Relaxed surfaces of LaCuBi2 (P4/nmm)

Miller indices refer to the conventional cell with roughly a = 4.6 Å, c = 10.3 Å. A slab's termination, or an adsorbate's site, needn't be the most stable one. Unless it was free, the lattice is the bulk crystal's, which may come from another functional.

A (001) slab (4 Bi, 2 Cu and 2 La atoms), relaxed in RPBE with the first 5 atoms held:
8
Lattice="4.6713 0 0 0 4.6713 0 0 0 23.1861" pbc="T T F"
La 1.168 1.168 6.988
Bi 3.503 3.503 7.183
Cu 3.503 1.168 8.994
Cu 1.168 3.503 8.994
Bi 1.168 1.168 10.583
La 3.503 3.503 11.433
Bi 3.503 1.168 14.135
Bi 1.168 3.503 14.135

A (001) slab with H added as an adsorbate (8 Bi, 4 Cu, 1 H and 4 La atoms), relaxed in RPBE with the first 8 atoms held:
17
Lattice="4.6713 4.6713 0 -4.6713 4.6713 0 0 0 23.1861" pbc="T T F"
Bi -1.168 1.168 6.562
Bi -3.503 3.503 6.562
Bi 1.168 3.503 6.562
Bi -1.168 5.839 6.562
La -1.168 3.503 9.267
La 3.503 3.503 9.267
Bi 1.168 1.168 10.103
Bi 1.168 5.839 10.103
Cu -1.168 1.168 11.686
Cu -3.503 3.503 11.691
Cu 1.168 3.503 11.691
Cu -1.168 5.839 11.676
Bi -1.168 3.674 13.408
Bi -1.168 8.005 13.408
La 0.915 1.168 13.897
La 1.421 5.839 13.897
H -1.168 1.168 15.093

A (001) slab with H added as an adsorbate (8 Bi, 4 Cu, 1 H and 4 La atoms), relaxed in RPBE with the first 10 atoms held:
17
Lattice="4.6713 4.6713 0 -4.6713 4.6713 0 0 0 23.1861" pbc="T T F"
La 1.168 1.168 6.988
La 1.168 5.839 6.988
Bi -1.168 3.503 7.183
Bi 3.503 3.503 7.183
Cu -1.168 1.168 8.994
Cu -3.503 3.503 8.994
Cu 1.168 3.503 8.994
Cu -1.168 5.839 8.994
Bi 1.168 1.168 10.583
Bi 1.168 5.839 10.583
La -1.169 3.501 11.53
La 3.506 3.508 11.531
H 1.168 3.496 12.491
Bi -1.07 1.141 14.234
Bi -1.245 5.767 14.224
Bi 1.098 8.198 14.254
Bi 1.151 3.771 14.447

A (001) slab with H added as an adsorbate (8 Bi, 4 Cu, 1 H and 4 La atoms), relaxed in RPBE with the first 8 atoms held:
17
Lattice="4.6713 4.6713 0 -4.6713 4.6713 0 0 0 23.1861" pbc="T T F"
Bi -1.168 1.168 6.562
Bi -3.503 3.503 6.562
Bi 1.168 3.503 6.562
Bi -1.168 5.839 6.562
La -1.168 3.503 9.267
La 3.503 3.503 9.267
Bi 1.168 1.168 10.103
Bi 1.168 5.839 10.103
Cu -1.178 1.532 11.723
Cu -3.212 3.501 11.712
Cu 0.841 3.499 11.698
Cu -1.178 5.456 11.727
Bi -1.08 8.165 13.021
La 1.153 1.436 13.909
Bi -1.457 3.492 13.889
La 1.153 5.55 13.911
H 1.252 3.492 15.09

A (001) slab (8 Bi, 4 Cu and 4 La atoms), relaxed in RPBE with the first 10 atoms held:
16
Lattice="4.6713 4.6713 0 -4.6713 4.6713 0 0 0 23.1861" pbc="T T F"
La 1.168 1.168 6.988
La 1.168 5.839 6.988
Bi -1.168 3.503 7.183
Bi 3.503 3.503 7.183
Cu -1.168 1.168 8.994
Cu -3.503 3.503 8.994
Cu 1.168 3.503 8.994
Cu -1.168 5.839 8.994
Bi 1.168 1.168 10.583
Bi 1.168 5.839 10.583
La -1.169 3.507 11.41
La 3.502 3.506 11.408
Bi 3.509 5.733 14.075
Bi -1.175 5.768 14.083
Bi -3.488 3.659 14.191
Bi 1.141 3.674 14.191

A (001) slab with CH3 added as an adsorbate (8 Bi, 1 C, 4 Cu, 3 H and 4 La atoms), relaxed in RPBE with the first 8 atoms held:
20
Lattice="4.6713 4.6713 0 -4.6713 4.6713 0 0 0 23.1861" pbc="T T F"
Bi -1.168 1.168 6.562
Bi -3.503 3.503 6.562
Bi 1.168 3.503 6.562
Bi -1.168 5.839 6.562
La -1.168 3.503 9.267
La 3.503 3.503 9.267
Bi 1.168 1.168 10.103
Bi 1.168 5.839 10.103
Cu -1.121 1.427 11.717
Cu 0.909 3.457 11.718
Cu -3.246 3.551 11.717
Cu -1.214 5.581 11.718
Bi 3.503 3.504 13.188
Bi -1.168 3.505 13.724
La 1.168 5.84 13.701
La 1.167 1.168 14.152
C 1.182 1.184 16.643
H -2.724 6.551 17.037
H 0.214 1.503 17.074
H -3.263 4.861 17.073

A (001) slab with CH3 added as an adsorbate (8 Bi, 1 C, 4 Cu, 3 H and 4 La atoms), relaxed in RPBE with the first 8 atoms held:
20
Lattice="4.6713 4.6713 0 -4.6713 4.6713 0 0 0 23.1861" pbc="T T F"
Bi -1.168 1.168 6.562
Bi -3.503 3.503 6.562
Bi 1.168 3.503 6.562
Bi -1.168 5.839 6.562
La -1.168 3.503 9.267
La 3.503 3.503 9.267
Bi 1.168 1.168 10.103
Bi 1.168 5.839 10.103
Cu -1.167 1.168 11.694
Cu 1.168 3.503 11.696
Cu -1.167 5.839 11.694
Cu 1.165 8.175 11.665
Bi -1.353 3.503 13.388
Bi -0.985 8.175 13.39
La 1.165 1.445 13.929
La 1.165 5.562 13.929
C 1.091 3.503 15.919
H 0.516 2.649 16.346
H 0.516 4.358 16.346
H 2.067 3.503 16.443

A (001) slab (8 Bi, 4 Cu and 4 La atoms), relaxed in RPBE with the first 8 atoms held:
16
Lattice="4.6713 4.6713 0 -4.6713 4.6713 0 0 0 23.1861" pbc="T T F"
Bi -1.168 1.168 6.562
Bi -3.503 3.503 6.562
Bi 1.168 3.503 6.562
Bi -1.168 5.839 6.562
La -1.168 3.503 9.267
La 3.503 3.503 9.267
Bi 1.168 1.168 10.103
Bi 1.168 5.839 10.103
Cu -1.168 1.539 11.731
Cu -3.132 3.504 11.731
Cu 0.797 3.503 11.731
Cu -1.168 5.468 11.731
Bi 3.503 3.503 13.117
La 1.168 1.168 13.726
La 1.168 5.839 13.726
Bi -1.168 3.504 14.097
